Relaxed structures from a DFT study of Al(CH3CH(CH2)CH3)3 adsorbed on Al-terminated RuAl(100)

They can include metastable forms and reference structures, such as a clean host or a free molecule. Learned potentials proposed many of the starting structures, and made any amorphous part.

A slab (Al73C12H27Ru54), relaxed in rev-vdW-DF2 with the first 72 atoms held:
166
Lattice="12.6974 0 0 0 12.6974 0 0 0 30" pbc="T T F"
Al 0 0 6
Al 4.233 0 6
Al 8.465 0 6
Al 2.116 2.116 6
Al 6.349 2.116 6
Al 10.581 2.116 6
Al 0 4.233 6
Al 4.233 4.233 6
Al 8.465 4.233 6
Al 2.116 6.349 6
Al 6.349 6.349 6
Al 10.581 6.349 6
Al 0 8.465 6
Al 4.233 8.465 6
Al 8.465 8.465 6
Al 2.116 10.581 6
Al 6.349 10.581 6
Al 10.581 10.581 6
Ru 2.116 0 7.496
Ru 6.349 0 7.496
Ru 10.581 0 7.496
Ru 0 2.116 7.496
Ru 4.233 2.116 7.496
Ru 8.465 2.116 7.496
Ru 2.116 4.233 7.496
Ru 6.349 4.233 7.496
Ru 10.581 4.233 7.496
Ru 0 6.349 7.496
Ru 4.233 6.349 7.496
Ru 8.465 6.349 7.496
Ru 2.116 8.465 7.496
Ru 6.349 8.465 7.496
Ru 10.581 8.465 7.496
Ru 0 10.581 7.496
Ru 4.233 10.581 7.496
Ru 8.465 10.581 7.496
Al 0 0 8.993
Al 4.233 0 8.993
Al 8.465 0 8.993
Al 2.116 2.116 8.993
Al 6.349 2.116 8.993
Al 10.581 2.116 8.993
Al 0 4.233 8.993
Al 4.233 4.233 8.993
Al 8.465 4.233 8.993
Al 2.116 6.349 8.993
Al 6.349 6.349 8.993
Al 10.581 6.349 8.993
Al 0 8.465 8.993
Al 4.233 8.465 8.993
Al 8.465 8.465 8.993
Al 2.116 10.581 8.993
Al 6.349 10.581 8.993
Al 10.581 10.581 8.993
Ru 2.116 0 10.489
Ru 6.349 0 10.489
Ru 10.581 0 10.489
Ru 0 2.116 10.489
Ru 4.233 2.116 10.489
Ru 8.465 2.116 10.489
Ru 2.116 4.233 10.489
Ru 6.349 4.233 10.489
Ru 10.581 4.233 10.489
Ru 0 6.349 10.489
Ru 4.233 6.349 10.489
Ru 8.465 6.349 10.489
Ru 2.116 8.465 10.489
Ru 6.349 8.465 10.489
Ru 10.581 8.465 10.489
Ru 0 10.581 10.489
Ru 4.233 10.581 10.489
Ru 8.465 10.581 10.489
Al -0.001 0.002 11.957
Al 4.231 0 11.956
Al 8.465 0 11.954
Al 2.115 2.116 11.958
Al 6.347 2.116 11.954
Al 10.583 2.116 11.957
Al -0.001 4.231 11.955
Al 4.233 4.232 11.955
Al 8.467 4.232 11.954
Al 2.117 6.35 11.955
Al 10.582 6.348 11.954
Al 6.346 6.35 11.953
Al -0.001 8.466 11.955
Al 4.232 8.465 11.956
Al 8.464 8.466 11.954
Al 2.116 10.581 11.956
Al 6.347 10.58 11.956
Al 10.581 10.581 11.956
Ru 2.116 0 13.532
Ru 6.345 0.001 13.528
Ru 10.581 0.001 13.536
Ru 4.232 2.116 13.541
Ru 8.466 2.118 13.523
Ru 12.693 2.116 13.543
Ru 2.121 4.233 13.526
Ru 6.349 4.233 13.523
Ru 10.581 4.229 13.534
Ru 4.232 6.349 13.535
Ru -0.001 6.352 13.527
Ru 8.463 6.351 13.519
Ru 2.116 8.465 13.533
Ru 6.347 8.464 13.536
Ru 10.58 8.465 13.538
Ru -0.001 10.581 13.531
Ru 4.232 10.581 13.536
Ru 8.464 10.58 13.526
Al 4.231 -0.001 14.781
Al 8.46 0.001 14.769
Al 2.111 2.118 14.784
Al 6.358 2.119 14.78
Al 10.576 2.112 14.798
Al 0.007 4.239 14.768
Al 4.237 4.234 14.782
Al 8.467 4.238 14.782
Al 2.113 6.347 14.78
Al 6.353 6.345 14.776
Al 10.577 6.342 14.772
Al 0 8.464 14.78
Al 4.231 8.464 14.781
Al 8.463 8.464 14.78
Al 2.114 10.582 14.782
Al 6.351 10.583 14.78
Al 10.578 10.585 14.782
Al -0.001 12.696 14.785
H 9.744 1.792 16.894
H 11.232 2.79 17.11
H 7.248 2.989 17.344
H 11.671 0.395 17.511
H 6.307 5.388 17.486
C 10.474 2.181 17.644
H 11.908 4.92 17.649
H 9.757 6.374 17.554
H 10.79 7.745 18.036
C 11.166 0.984 18.311
H 0.176 6.274 18.266
H 9.381 12.422 18.257
C 7.395 3.042 18.446
C 10.171 6.921 18.426
C 6.337 5.34 18.59
C 12.208 5.451 18.571
H 5.3 3.475 18.735
Al 9.322 3.472 18.652
H 7.298 1.985 18.775
H 0.29 2.084 18.797
H 7.269 5.827 18.921
C 10.149 0.054 18.976
H 5.491 5.931 18.975
H 9.317 7.36 18.965
C 6.274 3.887 19.069
H 0.092 4.749 19.188
C 12.25 1.432 19.292
C 10.98 5.978 19.317
H 10.635 11.853 19.387
H 0.091 0.567 19.709
H 9.633 0.563 19.809
C 10.096 4.842 19.872
H 11.815 1.995 20.135
H 11.351 6.575 20.174
H 9.268 5.287 20.451
C 6.298 3.811 20.597
H 10.688 4.259 20.608
H 6.217 2.77 20.944
H 7.238 4.228 20.998
H 5.467 4.381 21.04

A slab (Al73C12H27Ru54), relaxed in rev-vdW-DF2 with the first 72 atoms held:
166
Lattice="12.6974 0 0 0 12.6974 0 0 0 30" pbc="T T F"
Al 0 0 6
Al 4.233 0 6
Al 8.465 0 6
Al 2.116 2.116 6
Al 6.349 2.116 6
Al 10.581 2.116 6
Al 0 4.233 6
Al 4.233 4.233 6
Al 8.465 4.233 6
Al 2.116 6.349 6
Al 6.349 6.349 6
Al 10.581 6.349 6
Al 0 8.465 6
Al 4.233 8.465 6
Al 8.465 8.465 6
Al 2.116 10.581 6
Al 6.349 10.581 6
Al 10.581 10.581 6
Ru 2.116 0 7.496
Ru 6.349 0 7.496
Ru 10.581 0 7.496
Ru 0 2.116 7.496
Ru 4.233 2.116 7.496
Ru 8.465 2.116 7.496
Ru 2.116 4.233 7.496
Ru 6.349 4.233 7.496
Ru 10.581 4.233 7.496
Ru 0 6.349 7.496
Ru 4.233 6.349 7.496
Ru 8.465 6.349 7.496
Ru 2.116 8.465 7.496
Ru 6.349 8.465 7.496
Ru 10.581 8.465 7.496
Ru 0 10.581 7.496
Ru 4.233 10.581 7.496
Ru 8.465 10.581 7.496
Al 0 0 8.993
Al 4.233 0 8.993
Al 8.465 0 8.993
Al 2.116 2.116 8.993
Al 6.349 2.116 8.993
Al 10.581 2.116 8.993
Al 0 4.233 8.993
Al 4.233 4.233 8.993
Al 8.465 4.233 8.993
Al 2.116 6.349 8.993
Al 6.349 6.349 8.993
Al 10.581 6.349 8.993
Al 0 8.465 8.993
Al 4.233 8.465 8.993
Al 8.465 8.465 8.993
Al 2.116 10.581 8.993
Al 6.349 10.581 8.993
Al 10.581 10.581 8.993
Ru 2.116 0 10.489
Ru 6.349 0 10.489
Ru 10.581 0 10.489
Ru 0 2.116 10.489
Ru 4.233 2.116 10.489
Ru 8.465 2.116 10.489
Ru 2.116 4.233 10.489
Ru 6.349 4.233 10.489
Ru 10.581 4.233 10.489
Ru 0 6.349 10.489
Ru 4.233 6.349 10.489
Ru 8.465 6.349 10.489
Ru 2.116 8.465 10.489
Ru 6.349 8.465 10.489
Ru 10.581 8.465 10.489
Ru 0 10.581 10.489
Ru 4.233 10.581 10.489
Ru 8.465 10.581 10.489
Al 2.124 2.116 11.942
Al 4.24 4.233 11.949
Al 12.695 4.235 11.943
Al 10.583 6.349 11.945
Al 2.116 6.351 11.95
Al 8.463 8.466 11.944
Al 2.115 10.579 11.949
Al 10.582 10.582 11.948
Al 12.691 12.693 11.948
Al 8.459 0.03 11.988
Al 6.382 2.115 12.002
Al 10.551 2.113 11.974
Al 8.459 4.203 11.979
Al 6.346 6.342 11.954
Al 0.001 8.465 11.951
Al 4.233 8.464 11.951
Al 6.347 10.592 11.956
Al 4.241 12.696 11.952
Ru 6.357 0.022 13.548
Ru 0.021 2.114 13.499
Ru 4.235 2.114 13.511
Ru 2.112 4.233 13.517
Ru 6.355 4.215 13.539
Ru 10.573 4.23 13.505
Ru 0 6.349 13.518
Ru 4.23 6.354 13.516
Ru 8.466 6.366 13.505
Ru 2.115 8.464 13.533
Ru 6.348 8.466 13.537
Ru 10.582 8.459 13.524
Ru 0.003 10.58 13.519
Ru 4.228 10.575 13.512
Ru 8.465 10.57 13.506
Ru 2.108 12.694 13.521
Ru 10.567 12.696 13.52
Ru 8.442 2.105 13.94
Al 4.226 4.243 14.743
Al 4.229 12.687 14.747
Al 2.135 2.116 14.763
Al 10.693 2.115 14.783
Al 12.692 4.236 14.755
Al 8.47 4.345 14.814
Al 2.116 6.344 14.772
Al 6.343 6.334 14.764
Al 10.587 6.34 14.764
Al 4.232 8.464 14.777
Al 8.467 8.473 14.776
Al 12.695 8.463 14.773
Al 2.117 10.582 14.772
Al 6.34 10.599 14.761
Al 10.589 10.575 14.756
Al 12.682 12.694 14.769
Al 8.454 12.568 14.874
Al 6.192 2.142 15.006
Al 8.266 1.983 16.624
H 8.966 11.949 16.749
H 4.427 3.549 16.827
H 11.035 3.456 17.005
H 5.453 1.153 17.113
C 6.014 2.104 17.188
C 8.801 0.135 17.421
H 8.598 4.428 17.403
H 6.423 4.885 17.519
H 9.858 0.405 17.626
H 10.486 5.809 17.592
H 6.997 10.717 17.598
C 5.047 3.199 17.691
C 9.006 3.468 17.792
C 10.527 3.656 17.976
H 6.669 1.896 18.06
H 6.089 12.15 18.139
H 3.476 1.787 18.25
C 5.745 4.431 18.259
C 10.866 5.102 18.351
H 11.954 5.259 18.443
C 6.887 11.447 18.419
H 5.007 5.192 18.555
H 10.983 1.645 18.735
C 4.041 2.623 18.694
C 8.211 12.165 18.693
H 8.539 3.384 18.794
C 11.133 2.7 19.005
H 3.32 3.389 19.021
H 8.932 11.378 18.993
H 12.217 2.867 19.102
H 6.341 4.171 19.149
H 10.396 5.37 19.312
H 6.551 10.892 19.309
H 4.562 2.24 19.587
H 7.335 1.195 19.735
C 8.095 0.413 19.892
H 10.678 2.861 19.997
H 9.051 0.914 20.104
H 7.801 12.549 20.793

A slab (Al73C12H27Ru54), relaxed in rev-vdW-DF2 with the first 72 atoms held:
166
Lattice="12.6974 0 0 0 12.6974 0 0 0 30" pbc="T T F"
Al 0 0 6
Al 4.233 0 6
Al 8.465 0 6
Al 2.116 2.116 6
Al 6.349 2.116 6
Al 10.581 2.116 6
Al 0 4.233 6
Al 4.233 4.233 6
Al 8.465 4.233 6
Al 2.116 6.349 6
Al 6.349 6.349 6
Al 10.581 6.349 6
Al 0 8.465 6
Al 4.233 8.465 6
Al 8.465 8.465 6
Al 2.116 10.581 6
Al 6.349 10.581 6
Al 10.581 10.581 6
Ru 2.116 0 7.496
Ru 6.349 0 7.496
Ru 10.581 0 7.496
Ru 0 2.116 7.496
Ru 4.233 2.116 7.496
Ru 8.465 2.116 7.496
Ru 2.116 4.233 7.496
Ru 6.349 4.233 7.496
Ru 10.581 4.233 7.496
Ru 0 6.349 7.496
Ru 4.233 6.349 7.496
Ru 8.465 6.349 7.496
Ru 2.116 8.465 7.496
Ru 6.349 8.465 7.496
Ru 10.581 8.465 7.496
Ru 0 10.581 7.496
Ru 4.233 10.581 7.496
Ru 8.465 10.581 7.496
Al 0 0 8.993
Al 4.233 0 8.993
Al 8.465 0 8.993
Al 2.116 2.116 8.993
Al 6.349 2.116 8.993
Al 10.581 2.116 8.993
Al 0 4.233 8.993
Al 4.233 4.233 8.993
Al 8.465 4.233 8.993
Al 2.116 6.349 8.993
Al 6.349 6.349 8.993
Al 10.581 6.349 8.993
Al 0 8.465 8.993
Al 4.233 8.465 8.993
Al 8.465 8.465 8.993
Al 2.116 10.581 8.993
Al 6.349 10.581 8.993
Al 10.581 10.581 8.993
Ru 2.116 0 10.489
Ru 6.349 0 10.489
Ru 10.581 0 10.489
Ru 0 2.116 10.489
Ru 4.233 2.116 10.489
Ru 8.465 2.116 10.489
Ru 2.116 4.233 10.489
Ru 6.349 4.233 10.489
Ru 10.581 4.233 10.489
Ru 0 6.349 10.489
Ru 4.233 6.349 10.489
Ru 8.465 6.349 10.489
Ru 2.116 8.465 10.489
Ru 6.349 8.465 10.489
Ru 10.581 8.465 10.489
Ru 0 10.581 10.489
Ru 4.233 10.581 10.489
Ru 8.465 10.581 10.489
Al 0 0 11.956
Al 4.231 -0.001 11.955
Al 8.466 0.001 11.957
Al 2.114 2.116 11.955
Al 6.35 2.116 11.953
Al 10.581 2.118 11.957
Al -0.001 4.232 11.957
Al 4.232 4.232 11.953
Al 8.467 4.231 11.957
Al 2.115 6.349 11.954
Al 6.349 6.348 11.955
Al 10.581 6.348 11.956
Al 0 8.466 11.956
Al 4.231 8.467 11.954
Al 8.466 8.466 11.954
Al 2.116 10.581 11.956
Al 6.349 10.58 11.954
Al 10.581 10.581 11.956
Ru 2.116 0 13.534
Ru 10.581 -0.001 13.53
Ru 0.001 2.116 13.533
Ru 4.228 2.117 13.525
Ru 8.466 2.119 13.539
Ru 2.117 4.232 13.538
Ru 6.353 4.233 13.527
Ru 10.579 4.232 13.54
Ru 0.002 6.349 13.528
Ru 8.463 6.347 13.527
Ru 4.231 6.35 13.52
Ru 2.117 8.466 13.537
Ru 6.348 8.463 13.523
Ru 10.58 8.467 13.531
Ru 0 10.581 13.536
Ru 4.232 10.581 13.535
Ru 8.465 10.581 13.541
Ru 6.348 12.691 13.523
Al -0.001 0.001 14.782
Al 4.235 0.003 14.78
Al 8.463 0.006 14.783
Al 2.117 2.116 14.784
Al 6.342 2.107 14.76
Al 10.582 2.115 14.784
Al 4.242 4.237 14.771
Al 8.467 4.239 14.799
Al 12.694 4.234 14.784
Al 6.345 6.343 14.791
Al 2.118 6.35 14.779
Al 10.581 6.352 14.774
Al 4.237 8.462 14.777
Al 8.46 8.457 14.775
Al 12.695 8.462 14.781
Al 2.117 10.582 14.781
Al 6.347 10.575 14.78
Al 10.582 10.582 14.782
H 7.859 3.531 16.858
H 8.695 5.117 17.081
H 5.079 3.353 17.356
H 10.162 3.115 17.467
C 8.316 4.217 17.61
H 3.08 5.011 17.559
H 8.128 7.335 17.55
H 5.545 7.579 17.62
H 5.795 9.264 18.13
H 8.344 8.992 18.167
C 9.486 3.48 18.276
H 8.409 1.584 18.399
C 5.211 3.48 18.454
C 8.188 7.944 18.472
C 5.688 8.233 18.503
Al 6.686 4.798 18.622
H 10.686 5.277 18.582
C 3.17 4.971 18.659
H 5.646 2.509 18.774
H 3.179 2.837 18.79
C 9.002 2.25 19.046
H 3.756 5.849 18.978
H 9.081 7.614 19.027
C 3.836 3.67 19.111
H 2.156 5.073 19.079
H 4.769 8.182 19.107
C 10.316 4.414 19.158
C 6.913 7.794 19.305
H 9.847 1.669 19.447
H 11.186 3.89 19.582
H 8.366 2.543 19.901
C 6.737 6.362 19.851
H 9.716 4.804 19.997
H 7.004 8.483 20.168
H 7.579 6.141 20.539
H 5.83 6.331 20.481
C 3.934 3.607 20.637
H 4.381 2.656 20.968
H 4.559 4.427 21.027
H 2.941 3.694 21.106

A slab (Al73C12H27Ru54), relaxed in rev-vdW-DF2 with the first 72 atoms held:
166
Lattice="12.6974 0 0 0 12.6974 0 0 0 30" pbc="T T F"
Al 0 0 6
Al 4.233 0 6
Al 8.465 0 6
Al 2.116 2.116 6
Al 6.349 2.116 6
Al 10.581 2.116 6
Al 0 4.233 6
Al 4.233 4.233 6
Al 8.465 4.233 6
Al 2.116 6.349 6
Al 6.349 6.349 6
Al 10.581 6.349 6
Al 0 8.465 6
Al 4.233 8.465 6
Al 8.465 8.465 6
Al 2.116 10.581 6
Al 6.349 10.581 6
Al 10.581 10.581 6
Ru 2.116 0 7.496
Ru 6.349 0 7.496
Ru 10.581 0 7.496
Ru 0 2.116 7.496
Ru 4.233 2.116 7.496
Ru 8.465 2.116 7.496
Ru 2.116 4.233 7.496
Ru 6.349 4.233 7.496
Ru 10.581 4.233 7.496
Ru 0 6.349 7.496
Ru 4.233 6.349 7.496
Ru 8.465 6.349 7.496
Ru 2.116 8.465 7.496
Ru 6.349 8.465 7.496
Ru 10.581 8.465 7.496
Ru 0 10.581 7.496
Ru 4.233 10.581 7.496
Ru 8.465 10.581 7.496
Al 0 0 8.993
Al 4.233 0 8.993
Al 8.465 0 8.993
Al 2.116 2.116 8.993
Al 6.349 2.116 8.993
Al 10.581 2.116 8.993
Al 0 4.233 8.993
Al 4.233 4.233 8.993
Al 8.465 4.233 8.993
Al 2.116 6.349 8.993
Al 6.349 6.349 8.993
Al 10.581 6.349 8.993
Al 0 8.465 8.993
Al 4.233 8.465 8.993
Al 8.465 8.465 8.993
Al 2.116 10.581 8.993
Al 6.349 10.581 8.993
Al 10.581 10.581 8.993
Ru 2.116 0 10.489
Ru 6.349 0 10.489
Ru 10.581 0 10.489
Ru 0 2.116 10.489
Ru 4.233 2.116 10.489
Ru 8.465 2.116 10.489
Ru 2.116 4.233 10.489
Ru 6.349 4.233 10.489
Ru 10.581 4.233 10.489
Ru 0 6.349 10.489
Ru 4.233 6.349 10.489
Ru 8.465 6.349 10.489
Ru 2.116 8.465 10.489
Ru 6.349 8.465 10.489
Ru 10.581 8.465 10.489
Ru 0 10.581 10.489
Ru 4.233 10.581 10.489
Ru 8.465 10.581 10.489
Al 0.003 0 11.944
Al 6.347 2.116 11.95
Al 10.581 2.117 11.941
Al 0.004 4.238 11.949
Al 4.236 8.464 11.947
Al 2.116 10.583 11.946
Al 6.35 10.581 11.949
Al 8.461 12.692 11.949
Al 4.232 0.002 11.951
Al 2.118 2.116 11.951
Al 4.231 4.233 11.95
Al 8.462 4.242 11.952
Al 2.111 6.347 11.953
Al 6.359 6.349 11.956
Al 10.579 6.379 11.994
Al 8.494 8.459 11.991
Al 12.668 8.459 11.977
Al 10.578 10.55 11.972
Ru 2.117 0.002 13.52
Ru 6.347 0.005 13.518
Ru 10.58 0.018 13.5
Ru 0.001 2.109 13.524
Ru 4.232 2.116 13.533
Ru 8.463 2.107 13.525
Ru 2.122 4.231 13.517
Ru 6.34 4.229 13.513
Ru 10.582 4.221 13.496
Ru 4.234 6.35 13.533
Ru 12.687 6.351 13.54
Ru 2.129 8.466 13.511
Ru 6.347 8.467 13.518
Ru 4.226 10.584 13.52
Ru 8.464 10.569 13.519
Ru 12.694 10.578 13.501
Ru 8.481 6.36 13.558
Ru 10.568 8.441 13.877
Al 0.007 4.226 14.749
Al 8.453 4.229 14.742
Al 2.114 2.119 14.774
Al 6.349 2.119 14.773
Al 10.581 2.128 14.771
Al 4.231 4.234 14.779
Al 2.109 6.345 14.768
Al 6.361 6.343 14.761
Al 0.092 8.475 14.807
Al 4.241 8.47 14.772
Al 2.106 10.588 14.767
Al 6.341 10.593 14.752
Al 10.582 10.673 14.778
Al 0.002 12.685 14.761
Al 4.232 12.696 14.772
Al 8.463 12.679 14.769
Al 10.599 6.208 14.922
Al 8.355 8.475 14.912
H 10.381 5.14 16.681
Al 10.432 8.178 16.657
H 7.693 9.202 16.781
H 0.065 9.346 16.942
C 10.33 6.105 17.239
C 8.568 8.842 17.376
H 0.411 6.045 17.549
H 9.261 6.138 17.505
H 7.304 6.33 17.458
H 12.056 11.726 17.47
H 12.532 4.365 17.65
H 6.044 7.571 17.668
C 12.037 8.933 17.684
H 8.969 9.821 17.71
H 10.404 11.274 17.948
H 12.554 8.05 18.099
C 12.568 5.331 18.19
C 6.896 7.074 18.164
C 11.445 11.347 18.307
C 11.152 5.804 18.517
C 7.938 8.114 18.589
H 10.325 3.808 18.808
C 11.976 10.001 18.802
H 6.503 6.526 19.035
H 6.465 9.659 19.011
H 0.463 5.17 19.104
H 11.228 6.723 19.126
H 0.32 10.182 19.138
H 11.465 12.106 19.105
H 8.731 7.591 19.157
C 10.431 4.751 19.369
C 7.274 9.124 19.536
H 9.421 5.088 19.65
H 10.153 9.288 19.771
H 7.991 9.876 19.895
C 11.2 9.509 20.024
H 10.988 4.534 20.295
H 6.835 8.624 20.414
H 11.646 8.591 20.436
H 11.198 10.268 20.823
